Relaxed structures from a DFT study of these cases:
- MoF6 adsorbed on a full inhibitor layer of trimethoxy(propyl)silane (bound by Si(nPr)(OMe)3 + H* → SiC5H13O2* + CH4O; 2.8 per nm²) on amorphous SiO2 with 4.1 OH per nm²
- the reaction O-[C5H13O2Si]* + MoF6 → O-MoF5* + [C5H13O2Si]F at a full inhibitor layer of trimethoxy(propyl)silane (bound by Si(nPr)(OMe)3 + H* → SiC5H13O2* + CH4O; 2.8 per nm²) on amorphous SiO2 with 4.1 OH per nm²
- the reaction MoF6 → MoF5* + F* at a full inhibitor layer of trimethoxy(propyl)silane (bound by Si(nPr)(OMe)3 + H* → SiC5H13O2* + CH4O; 2.8 per nm²) on amorphous SiO2 with 4.1 OH per nm²
- the reaction O-H* + MoF6 → O-MoF5* + HF at a full inhibitor layer of trimethoxy(propyl)silane (bound by Si(nPr)(OMe)3 + H* → SiC5H13O2* + CH4O; 2.8 per nm²) on amorphous SiO2 with 4.1 OH per nm²
- MoF6 adsorbed on a full inhibitor layer of trimethoxy(propyl)silane (bound by Si(nPr)(OMe)3 + H* → SiC5H13O2* + CH4O; 2.8 per nm²), less one molecule per cell, on amorphous SiO2 with 4.1 OH per nm²
- the reaction MoF6 → MoF5* + F* at a full inhibitor layer of trimethoxy(propyl)silane (bound by Si(nPr)(OMe)3 + H* → SiC5H13O2* + CH4O; 2.8 per nm²), less one molecule per cell, on amorphous SiO2 with 4.1 OH per nm²
- the reaction O-H* + MoF6 → O-MoF5* + HF at a full inhibitor layer of trimethoxy(propyl)silane (bound by Si(nPr)(OMe)3 + H* → SiC5H13O2* + CH4O; 2.8 per nm²), less one molecule per cell, on amorphous SiO2 with 4.1 OH per nm²
- the reaction O-[C5H13O2Si]* + MoF6 → O-MoF5* + [C5H13O2Si]F at a full inhibitor layer of trimethoxy(propyl)silane (bound by Si(nPr)(OMe)3 + H* → SiC5H13O2* + CH4O; 2.8 per nm²), less one molecule per cell, on amorphous SiO2 with 4.1 OH per nm²

They can include metastable forms and reference structures, such as a clean host or a free molecule. Learned potentials proposed many of the starting structures, and made any amorphous part.

A slab (C15H48O66Si32), relaxed in r2SCAN+rVV10 with the first 34 atoms held:
161
Lattice="12.0481 0 0 -0.1842 12.0409 0 0 0 30" pbc="T T F"
H 6.495 8.504 6
H 1.397 2.37 6.221
H 5.891 4.253 6.189
H 11.44 11.547 6.235
O 0.269 11.591 6.618
O 0.771 2.226 6.933
O 8.161 3.645 7.092
H 10.633 4.226 7.212
Si 6.606 3.958 7.436
Si 6.571 8.685 7.449
Si 0.771 0.764 7.654
O 7.192 10.182 7.744
H 2.94 4.14 7.884
Si 9.444 3.98 8.027
O 5.941 2.668 8.148
O 7.549 7.546 8.092
O 5.076 8.57 8.086
O 2.237 0.405 8.21
O 6.488 5.182 8.481
O 9.145 0.083 8.704
O 11.695 0.874 8.784
O 9.067 5.368 8.81
O 3.884 10.753 8.875
O 9.703 2.679 8.951
Si 7.654 6.183 8.968
Si 7.948 10.878 9.001
Si 3.326 0.06 9.346
Si 10.2 1.178 9.301
Si 4.285 9.267 9.312
O 8.806 9.659 9.647
O 2.968 8.441 9.835
O 6.863 11.426 10.101
O 5.329 9.28 10.562
O 2.308 11.819 10.685
Si 3.012 4.308 9.327
O 3.024 5.901 9.477
O 4.469 1.162 9.659
Si 5.358 2.514 9.661
O 4.37 3.74 9.989
O 1.782 3.624 10.135
O 7.322 6.458 10.524
Si 2.844 7.029 10.588
O 6.533 2.622 10.777
O 10.353 1.104 10.904
Si 9.19 9.481 11.219
O 1.398 6.788 11.292
O 10.659 10.055 11.485
O 11.725 3.303 11.555
O 4.117 7.051 11.609
Si 1.297 3.342 11.654
O 9.023 7.966 11.734
Si 7.111 11.488 11.719
O 9.029 3.185 11.758
Si 10.445 2.378 11.902
Si 4.983 8.405 11.921
O 7.959 0.869 12.038
Si 7.592 2.439 11.989
Si 7.689 7.069 11.972
Si 1.981 0.321 12.109
O 8.159 10.344 12.102
O 1.968 1.952 12.186
O 0.286 11.884 12.318
O 6.412 7.94 12.522
O 1.726 4.584 12.639
Si 1.182 6.122 12.765
Si 11.394 10.67 12.785
O 5.898 11.312 12.782
O 4.009 9.298 12.859
O 8.035 5.929 13.044
O 2.709 11.643 13.234
O 0.242 9.423 13.298
O 10.708 1.903 13.418
O 11.74 6.061 13.416
O 7.036 2.79 13.463
O 1.924 7.224 13.72
Si 3.336 10.32 13.925
O 10.354 11.328 13.855
H 10.097 3.883 14.252
Si 1.118 8.531 14.322
Si 5.915 11.333 14.431
Si 10.256 0.771 14.496
Si 8.61 5.607 14.527
O 9.255 4.125 14.645
H 4.481 7.867 14.692
O 8.714 1.089 14.839
H 1.442 1.943 14.884
Si 7.33 1.962 14.859
O 9.731 6.728 14.915
O 2.27 9.522 14.855
O 4.47 10.812 14.94
O 6.21 0.794 14.959
Si 11.327 6.505 14.956
O 6.993 10.31 15.068
O 0.057 7.885 15.356
H 9.692 9.375 15.416
H 2.874 1.064 15.486
O 7.422 5.565 15.62
C 2.131 1.827 15.727
H 4.706 6.445 15.71
C 4.808 7.529 15.671
O 11.132 0.968 15.818
H 6.98 6.431 15.805
H 2.646 2.777 15.882
O 6.182 7.847 15.883
O 11.777 5.34 15.977
O 7.111 2.883 16.148
H 7.162 3.851 16.055
H 4.174 7.977 16.438
Si 6.831 9.293 16.357
H 2.655 5.301 16.452
C 9.531 9.468 16.489
O 0.235 11.016 16.739
H 9.542 10.527 16.755
O 1.436 1.496 16.922
O 8.3 8.861 16.872
Si 0.105 0.561 17.021
H 10.336 8.956 17.012
H 9.015 3.645 17.435
H 4.754 10 17.446
H 8.994 0.465 17.489
C 2.704 5.387 17.544
H 0.769 9.182 17.474
H 2.075 10.393 17.475
H 4.89 5.299 17.613
Si 11.883 5.272 17.62
C 1.007 10.233 17.645
C 5.816 10.074 17.703
H 6.034 11.149 17.692
H 4.089 3.741 17.814
H 9.11 5.38 17.808
H 2.663 6.461 17.762
H 1.541 3.606 17.963
C 9.394 4.378 18.145
C 4.02 4.805 18.05
O 11.514 6.813 18.052
C 1.494 4.683 18.164
O 10.81 4.238 18.265
C 8.977 0.464 18.582
H 6.271 7.397 18.587
C 11.493 0.854 18.723
H 0.774 10.478 18.687
H 11.247 1.919 18.805
H 8.752 1.486 18.893
H 4.615 7.885 18.949
H 10.288 10.987 18.916
H 7.969 11.867 18.907
H 8.945 4.196 19.123
H 4.093 4.908 19.136
C 6.06 9.5 19.106
C 5.661 8.034 19.232
C 10.118 12.038 19.174
H 1.532 4.776 19.258
H 10.436 8.031 19.289
H 0.298 0.704 19.395
C 11.157 7.214 19.365
H 7.117 9.609 19.367
H 5.497 10.092 19.834
H 10.7 6.396 19.93
H -0.01 7.569 19.907
H 10.227 0.028 20.266
H 5.78 7.677 20.256

A slab (C15H48O66Si32), relaxed in r2SCAN+rVV10 with the first 34 atoms held:
161
Lattice="12.0481 0 0 -0.1842 12.0409 0 0 0 30" pbc="T T F"
H 6.495 8.504 6
H 1.397 2.37 6.221
H 5.891 4.253 6.189
H 11.44 11.547 6.235
O 0.269 11.591 6.618
O 0.771 2.226 6.933
O 8.161 3.645 7.092
H 10.633 4.226 7.212
Si 6.606 3.958 7.436
Si 6.571 8.685 7.449
Si 0.771 0.764 7.654
O 7.192 10.182 7.744
H 2.94 4.14 7.884
Si 9.444 3.98 8.027
O 5.941 2.668 8.148
O 7.549 7.546 8.092
O 5.076 8.57 8.086
O 2.237 0.405 8.21
O 6.488 5.182 8.481
O 9.145 0.083 8.704
O 11.695 0.874 8.784
O 9.067 5.368 8.81
O 3.884 10.753 8.875
O 9.703 2.679 8.951
Si 7.654 6.183 8.968
Si 7.948 10.878 9.001
Si 3.326 0.06 9.346
Si 10.2 1.178 9.301
Si 4.285 9.267 9.312
O 8.806 9.659 9.647
O 2.968 8.441 9.835
O 6.863 11.426 10.101
O 5.329 9.28 10.562
O 2.308 11.819 10.685
Si 3.009 4.303 9.327
O 3.023 5.897 9.474
O 4.47 1.161 9.659
Si 5.356 2.514 9.658
O 4.367 3.737 9.99
O 1.779 3.614 10.13
O 7.308 6.46 10.52
Si 2.849 7.027 10.583
O 6.536 2.625 10.767
O 10.352 1.117 10.903
Si 9.188 9.47 11.219
O 1.405 6.794 11.29
O 10.663 10.026 11.487
O 11.727 3.305 11.569
O 4.122 7.049 11.603
Si 1.296 3.335 11.652
O 9.01 7.956 11.739
Si 7.114 11.487 11.718
O 9.029 3.185 11.759
Si 10.446 2.385 11.922
Si 4.981 8.405 11.921
O 7.953 0.871 12.035
Si 7.596 2.444 11.975
Si 7.674 7.059 11.969
Si 1.98 0.313 12.112
O 8.164 10.344 12.101
O 1.964 1.944 12.186
O 0.291 11.858 12.316
O 6.408 7.941 12.529
O 1.744 4.581 12.626
Si 1.198 6.116 12.756
Si 11.402 10.644 12.782
O 5.907 11.307 12.791
O 4.009 9.291 12.866
O 7.989 5.897 13.031
O 2.71 11.642 13.245
O 0.259 9.4 13.293
O 10.727 1.836 13.404
O 7.024 2.796 13.446
O 11.753 6.074 13.392
O 1.946 7.203 13.725
Si 3.338 10.315 13.93
O 10.361 11.284 13.863
Si 1.133 8.508 14.319
Si 5.914 11.347 14.436
Si 10.24 0.737 14.476
Si 8.588 5.634 14.512
O 9.3 4.177 14.559
H 0.796 2.863 14.683
O 8.693 1.065 14.806
Si 7.325 1.959 14.827
O 9.702 6.789 14.832
H 4.717 7.724 14.797
Si 11.291 6.519 14.904
O 2.279 9.502 14.859
O 4.478 10.802 14.944
O 6.182 0.817 14.957
H 2.326 2.008 15.028
O 7.014 10.364 15.101
C 1.61 2.745 15.403
O 0.063 7.867 15.351
H 9.641 9.325 15.351
H 2.114 3.704 15.517
H 9.6 3.927 15.452
O 7.436 5.64 15.654
O 11.052 0.91 15.847
H 7.063 6.517 15.911
C 4.906 7.682 15.87
H 7.163 3.866 16.013
O 11.679 5.373 15.982
O 7.179 2.899 16.119
O 6.281 7.969 16.14
H 4.696 6.672 16.222
H 4.246 8.384 16.38
C 9.636 9.528 16.42
Si 6.921 9.457 16.473
H 9.803 10.595 16.579
O 0.927 11.699 16.621
O 1.097 2.36 16.676
Si 0.221 1.005 16.911
H 10.436 8.96 16.889
H 3.117 0.089 16.973
H 1.86 6.425 16.988
O 8.406 9.122 17.012
H 2.439 10.436 17.157
C 2.138 11.469 17.332
O 10.02 3.984 17.362
Si 11.135 5.19 17.511
H 4.914 10.454 17.502
H 9.232 0.31 17.746
H 2.887 5.157 17.658
C 5.964 10.348 17.791
H 6.365 11.37 17.797
C 2.372 6.093 17.893
O 10.415 6.613 17.858
H 3.127 6.838 18.145
H 8.545 2.856 18.222
H 8.249 4.601 18.255
C 9.012 3.826 18.363
H 2.01 11.622 18.409
H 0.885 3.869 18.456
C 11.701 1.061 18.673
H 5.546 7.691 18.674
H 11.056 10.98 18.654
C 9.379 0.022 18.791
H 11.15 1.991 18.843
C 0.374 4.783 18.772
C 1.399 5.893 19.048
H 8.642 11.139 18.965
C 9.907 7.091 19.089
H 10.054 8.171 19.128
C 10.674 11.895 19.12
H 8.835 6.891 19.157
H 4.172 8.687 19.161
C 6.066 9.738 19.198
H 0.561 1.144 19.281
H 0.887 6.838 19.26
H 8.935 0.805 19.41
H 9.444 3.881 19.369
C 5.226 8.477 19.363
H 7.111 9.511 19.428
H 11.889 4.526 19.697
H 10.415 6.633 19.945
H 5.744 10.48 19.935
H 1.964 5.643 19.951
H 10.781 11.748 20.199
H 5.297 8.081 20.377

A slab (C15H48O66Si32), relaxed in r2SCAN+rVV10 with the first 34 atoms held:
161
Lattice="12.0481 0 0 -0.1842 12.0409 0 0 0 30" pbc="T T F"
H 6.495 8.504 6
H 1.397 2.37 6.221
H 5.891 4.253 6.189
H 11.44 11.547 6.235
O 0.269 11.591 6.618
O 0.771 2.226 6.933
O 8.161 3.645 7.092
H 10.633 4.226 7.212
Si 6.606 3.958 7.436
Si 6.571 8.685 7.449
Si 0.771 0.764 7.654
O 7.192 10.182 7.744
H 2.94 4.14 7.884
Si 9.444 3.98 8.027
O 5.941 2.668 8.148
O 7.549 7.546 8.092
O 5.076 8.57 8.086
O 2.237 0.405 8.21
O 6.488 5.182 8.481
O 9.145 0.083 8.704
O 11.695 0.874 8.784
O 9.067 5.368 8.81
O 3.884 10.753 8.875
O 9.703 2.679 8.951
Si 7.654 6.183 8.968
Si 7.948 10.878 9.001
Si 3.326 0.06 9.346
Si 10.2 1.178 9.301
Si 4.285 9.267 9.312
O 8.806 9.659 9.647
O 2.968 8.441 9.835
O 6.863 11.426 10.101
O 5.329 9.28 10.562
O 2.308 11.819 10.685
Si 3.011 4.302 9.327
O 3.024 5.897 9.476
O 4.47 1.161 9.658
Si 5.358 2.513 9.66
O 4.371 3.738 9.99
O 1.784 3.612 10.131
O 7.296 6.467 10.514
Si 2.849 7.027 10.583
O 6.53 2.618 10.78
O 10.353 1.111 10.903
Si 9.185 9.469 11.22
O 1.405 6.79 11.291
O 10.66 10.021 11.498
O 11.726 3.305 11.56
O 4.12 7.051 11.605
O 9.029 3.177 11.742
Si 1.295 3.331 11.651
O 9.006 7.953 11.736
Si 7.11 11.484 11.719
Si 10.446 2.382 11.917
Si 4.978 8.41 11.922
O 7.952 0.865 12.046
Si 7.599 2.438 11.983
Si 7.664 7.065 11.962
Si 1.978 0.31 12.112
O 8.16 10.341 12.102
O 1.958 1.94 12.19
O 0.291 11.85 12.312
O 6.405 7.949 12.529
O 1.739 4.575 12.629
Si 1.196 6.111 12.756
Si 11.403 10.64 12.79
O 5.898 11.304 12.786
O 4.008 9.292 12.87
O 7.967 5.895 13.015
O 2.703 11.638 13.247
O 0.253 9.392 13.307
O 10.735 1.846 13.404
O 11.75 6.07 13.391
O 7.055 2.797 13.464
O 1.946 7.194 13.727
Si 3.336 10.315 13.934
O 10.376 11.292 13.876
Si 1.135 8.498 14.324
Si 5.913 11.338 14.433
Si 10.27 0.746 14.49
O 9.347 4.176 14.453
Si 8.606 5.623 14.474
H 4.812 7.451 14.708
O 8.727 1.072 14.837
Si 7.349 1.954 14.847
H 0.959 2.776 14.752
O 9.697 6.792 14.81
Si 11.283 6.518 14.903
O 2.284 9.49 14.86
O 4.471 10.814 14.947
O 6.213 0.803 14.957
H 2.436 1.855 15.146
H 10.076 4.057 15.073
O 7.002 10.332 15.079
H 9.647 9.319 15.306
O 0.07 7.847 15.359
C 1.743 2.625 15.5
H 2.291 3.561 15.621
O 7.47 5.579 15.627
O 11.11 0.942 15.842
C 4.949 7.57 15.784
H 7.088 6.452 15.891
H 7.199 3.858 16.027
O 11.603 5.32 15.956
O 7.18 2.89 16.136
O 6.311 7.896 16.069
H 4.268 8.337 16.152
H 4.718 6.622 16.273
Si 6.918 9.393 16.429
C 9.622 9.549 16.369
H 9.721 10.628 16.501
O 0.916 11.61 16.619
O 1.178 2.273 16.759
Si 0.255 0.939 16.949
H 2.247 6.784 16.885
H 10.449 9.043 16.861
O 8.412 9.085 16.961
H 2.413 10.299 17.073
H 9.571 2.922 17.168
H 8.97 4.564 17.508
H 4.849 10.178 17.482
C 1.99 11.22 17.469
H 2.775 11.984 17.495
Si 11.592 5.411 17.612
H 9.219 0.35 17.669
O 10.679 6.75 17.841
C 5.907 10.18 17.765
H 6.185 11.24 17.828
C 9.545 3.724 17.908
C 1.957 6.856 17.94
H 1.275 7.711 17.999
H 1.82 4.682 18.121
O 10.872 4.11 18.261
C 1.224 5.572 18.351
H 3.681 8.057 18.491
H 1.64 11.035 18.49
H 10.916 10.893 18.609
C 9.326 0.072 18.721
C 11.725 0.933 18.705
H 3.913 6.32 18.722
H 9.039 3.351 18.799
C 3.186 7.132 18.795
H 9.477 7.973 18.938
H 8.509 11.243 18.903
H 11.286 1.902 18.951
C 10.253 7.227 19.109
H 5.845 8.447 19.064
C 6.085 9.514 19.136
C 10.593 11.825 19.087
H 0.596 0.879 19.302
H 8.937 0.904 19.313
H 1.085 5.561 19.44
H 7.137 9.561 19.432
H 11.086 7.691 19.649
H 9.845 6.417 19.721
H 2.91 7.235 19.847
H 4.159 10.102 19.94
C 5.218 10.163 20.207
H 10.653 11.645 20.165
H 5.468 11.221 20.317
H 5.347 9.682 21.179

A slab (C15H48O66Si32), relaxed in r2SCAN+rVV10 with the first 34 atoms held:
161
Lattice="12.0481 0 0 -0.1842 12.0409 0 0 0 30" pbc="T T F"
H 6.495 8.504 6
H 1.397 2.37 6.221
H 5.891 4.253 6.189
H 11.44 11.547 6.235
O 0.269 11.591 6.618
O 0.771 2.226 6.933
O 8.161 3.645 7.092
H 10.633 4.226 7.212
Si 6.606 3.958 7.436
Si 6.571 8.685 7.449
Si 0.771 0.764 7.654
O 7.192 10.182 7.744
H 2.94 4.14 7.884
Si 9.444 3.98 8.027
O 5.941 2.668 8.148
O 7.549 7.546 8.092
O 5.076 8.57 8.086
O 2.237 0.405 8.21
O 6.488 5.182 8.481
O 9.145 0.083 8.704
O 11.695 0.874 8.784
O 9.067 5.368 8.81
O 3.884 10.753 8.875
O 9.703 2.679 8.951
Si 7.654 6.183 8.968
Si 7.948 10.878 9.001
Si 3.326 0.06 9.346
Si 10.2 1.178 9.301
Si 4.285 9.267 9.312
O 8.806 9.659 9.647
O 2.968 8.441 9.835
O 6.863 11.426 10.101
O 5.329 9.28 10.562
O 2.308 11.819 10.685
Si 3.007 4.301 9.327
O 3.012 5.896 9.476
O 4.469 1.162 9.659
Si 5.356 2.516 9.659
O 4.368 3.741 9.989
O 1.782 3.605 10.13
O 7.302 6.465 10.516
Si 2.847 7.027 10.584
O 6.531 2.626 10.773
O 10.355 1.112 10.903
Si 9.189 9.472 11.219
O 1.404 6.795 11.298
O 10.666 10.019 11.5
O 11.729 3.305 11.57
O 4.122 7.046 11.601
O 9.03 3.181 11.741
Si 1.298 3.329 11.652
O 9.007 7.958 11.738
Si 7.112 11.488 11.717
Si 10.446 2.383 11.919
Si 4.979 8.405 11.919
O 7.947 0.872 12.041
Si 7.597 2.446 11.978
Si 7.668 7.066 11.964
Si 1.982 0.307 12.115
O 8.168 10.349 12.101
O 1.958 1.937 12.193
O 0.298 11.841 12.327
O 6.406 7.946 12.529
O 1.751 4.575 12.625
Si 1.205 6.109 12.763
Si 11.402 10.635 12.798
O 5.902 11.302 12.784
O 4.004 9.286 12.863
O 7.98 5.902 13.023
O 2.715 11.637 13.245
O 0.24 9.385 13.329
O 10.726 1.843 13.406
O 11.767 6.054 13.416
O 7.048 2.812 13.455
O 1.955 7.198 13.728
Si 3.341 10.311 13.93
O 10.366 11.29 13.874
Si 1.142 8.496 14.334
Si 5.915 11.35 14.429
Si 10.243 0.742 14.484
O 9.352 4.175 14.461
Si 8.617 5.626 14.482
H 0.88 2.84 14.708
O 8.697 1.065 14.812
Si 7.331 1.963 14.835
O 9.714 6.786 14.827
H 4.643 7.7 14.784
O 6.182 0.823 14.939
Si 11.299 6.507 14.926
O 2.289 9.492 14.863
O 4.483 10.797 14.94
H 10.075 4.05 15.087
O 7.021 10.374 15.092
H 2.383 1.994 15.16
H 9.649 9.31 15.301
O 0.094 7.833 15.38
C 1.649 2.74 15.479
H 2.151 3.703 15.593
O 7.479 5.585 15.632
C 4.933 7.589 15.829
O 11.053 0.938 15.853
H 7.084 6.459 15.869
H 7.205 3.861 16.028
O 11.609 5.315 15.988
O 6.314 7.913 16.003
O 7.176 2.893 16.13
H 4.792 6.549 16.123
H 4.296 8.222 16.448
Si 6.92 9.397 16.413
C 9.625 9.529 16.367
H 9.741 10.605 16.51
O 0.974 11.746 16.558
O 1.065 2.39 16.73
H 2.262 6.475 16.717
Si 0.225 1.004 16.927
H 10.443 9.005 16.855
H 2.683 10.681 16.888
O 8.408 9.076 16.952
H 9.536 2.992 17.189
C 2.143 11.51 17.338
H 2.981 0.348 17.355
H 4.883 10.351 17.396
H 8.944 4.626 17.583
Si 11.627 5.402 17.645
H 9.217 0.246 17.737
C 2.252 6.472 17.814
C 5.891 10.136 17.763
O 10.777 6.78 17.887
C 9.52 3.772 17.954
H 0.934 8.198 17.967
H 2.649 8.599 18.005
H 6.322 11.113 18.019
H 1.686 4.384 18.08
H 3.272 6.22 18.122
O 10.849 4.141 18.31
C 1.297 5.381 18.317
C 1.909 7.865 18.329
H 1.881 11.24 18.367
H 11.023 10.878 18.577
C 11.732 0.945 18.694
H 9.02 3.372 18.836
H 5.385 8.281 18.752
C 9.194 12.004 18.781
H 11.248 1.887 18.964
H 9.504 7.96 18.951
C 5.818 9.253 19.014
H 8.614 11.1 18.977
C 10.297 7.236 19.143
C 10.672 11.784 19.085
H 0.619 0.934 19.269
H 8.974 0.77 19.398
H 1.232 5.422 19.412
H 1.891 7.878 19.422
H 6.83 9.043 19.374
H 9.894 6.41 19.737
H 11.099 7.721 19.709
H 3.975 10.086 19.794
C 4.997 9.889 20.128
H 10.782 11.586 20.156
H 5.432 10.843 20.433
H 4.943 9.245 21.008

A slab (C15F6H48MoO66Si32), relaxed in r2SCAN+rVV10 with the first 34 atoms held:
168
Lattice="12.0481 0 0 -0.1842 12.0409 0 0 0 27.5" pbc="T T F"
H 6.495 8.504 6
H 1.397 2.37 6.221
H 5.891 4.253 6.189
H 11.44 11.547 6.235
O 0.269 11.591 6.618
O 0.771 2.226 6.933
O 8.161 3.645 7.092
H 10.633 4.226 7.212
Si 6.606 3.958 7.436
Si 6.571 8.685 7.449
Si 0.771 0.764 7.654
O 7.192 10.182 7.743
H 2.94 4.14 7.884
Si 9.444 3.98 8.027
O 5.941 2.668 8.148
O 7.549 7.546 8.092
O 5.076 8.57 8.086
O 2.237 0.405 8.21
O 6.488 5.182 8.481
O 9.145 0.083 8.704
O 11.695 0.874 8.784
O 9.067 5.368 8.81
O 3.884 10.753 8.875
O 9.703 2.679 8.951
Si 7.654 6.183 8.968
Si 7.948 10.878 9
Si 3.326 0.06 9.347
Si 10.2 1.178 9.301
Si 4.285 9.267 9.312
O 8.806 9.659 9.647
O 2.968 8.441 9.835
O 6.863 11.426 10.101
O 5.329 9.28 10.562
O 2.308 11.819 10.685
Si 3 4.307 9.324
O 3.01 5.901 9.461
O 4.468 1.164 9.659
Si 5.346 2.522 9.654
O 4.362 3.746 9.986
O 1.779 3.612 10.134
O 7.322 6.456 10.523
Si 2.847 7.025 10.578
O 6.517 2.646 10.776
O 10.32 1.092 10.907
Si 9.203 9.479 11.22
O 1.399 6.789 11.277
O 11.724 3.273 11.549
O 10.68 10.025 11.504
O 4.127 7.034 11.586
O 9.027 3.176 11.711
Si 1.293 3.325 11.654
Si 7.104 11.477 11.712
O 9.006 7.97 11.75
Si 10.437 2.371 11.91
Si 4.972 8.4 11.919
Si 7.588 2.476 11.969
Si 7.67 7.072 11.974
Si 1.985 0.304 12.12
O 7.857 0.888 12.115
O 8.208 10.391 12.095
O 1.97 1.939 12.191
O 0.292 11.862 12.337
O 6.406 7.953 12.513
O 1.704 4.579 12.631
Si 1.168 6.121 12.744
O 5.877 11.185 12.724
Si 11.392 10.657 12.812
O 3.971 9.257 12.855
O 7.969 5.909 13.044
O 2.714 11.623 13.248
O 10.69 1.86 13.408
O 11.711 6.104 13.36
O 0.225 9.413 13.358
O 7.099 2.915 13.466
O 1.92 7.199 13.714
Si 3.334 10.287 13.931
O 10.344 11.325 13.876
Si 1.122 8.495 14.343
Si 5.912 11.308 14.363
Si 10.259 0.769 14.516
O 9.351 4.141 14.476
Si 8.609 5.596 14.493
O 6.139 0.841 14.681
Si 7.312 1.921 14.737
H 5.088 6.896 14.741
H 0.964 2.744 14.754
O 8.715 1.151 14.906
Si 11.285 6.501 14.904
O 9.688 6.75 14.874
O 2.282 9.479 14.868
O 4.502 10.763 14.922
H 10.165 4.069 14.991
H 2.434 1.787 15.091
O 7.099 10.539 15.108
H 9.653 9.287 15.33
O 0.065 7.827 15.374
C 1.768 2.566 15.476
H 2.337 3.491 15.59
O 7.458 5.527 15.648
O 6.501 8.064 15.649
C 5.229 7.439 15.678
H 4.42 8.166 15.79
O 11.11 0.971 15.851
H 7.216 4.618 15.866
O 11.657 5.254 15.876
O 6.888 2.764 16.119
Si 6.967 9.451 16.364
C 9.684 9.544 16.389
H 5.175 6.726 16.502
H 9.962 10.595 16.487
O 0.878 11.553 16.598
F 4.59 1.549 16.7
O 1.236 2.209 16.745
F 4.72 4.162 16.679
H 2.448 6.439 16.763
H 10.435 8.928 16.878
Si 0.271 0.908 16.953
O 8.436 9.31 17.02
H 7.424 6.43 17.1
H 2.378 10.238 17.051
H 9.257 3.047 17.304
H 4.769 9.858 17.356
Mo 5.649 2.805 17.516
Si 11.671 5.28 17.54
C 1.891 11.101 17.499
H 9.25 0.331 17.693
C 5.8 10.053 17.672
H 5.884 11.148 17.708
H 2.644 11.876 17.675
C 2.144 6.56 17.81
O 10.797 6.633 17.813
H 1.52 7.461 17.838
H 8.971 4.72 17.88
H 1.85 4.404 18.025
F 7.368 6.656 18.017
C 9.5 3.784 18.077
O 10.909 3.974 18.13
C 1.322 5.338 18.244
F 6.546 1.466 18.402
H 3.938 7.653 18.369
F 6.607 4.047 18.458
H 1.455 10.802 18.457
H 4.044 5.914 18.645
H 10.921 10.868 18.637
C 11.773 0.9 18.717
C 3.372 6.775 18.683
C 9.361 0.091 18.754
F 4.389 2.828 18.86
H 9.553 7.811 18.918
H 11.355 1.875 18.974
H 9.163 3.397 19.04
H 8.515 11.293 18.97
C 10.385 7.127 19.083
H 5.953 8.398 19.059
C 6.025 9.488 19.079
C 10.623 11.81 19.111
H 0.655 0.826 19.294
H 9.011 0.955 19.322
H 1.196 5.354 19.335
H 7.046 9.705 19.402
H 11.21 7.654 19.571
H 10.044 6.314 19.732
H 3.083 6.922 19.727
H 4.003 9.824 19.787
C 5.03 10.063 20.079
H 5.114 11.152 20.128
H 10.688 11.637 20.189
H 5.191 9.667 21.084
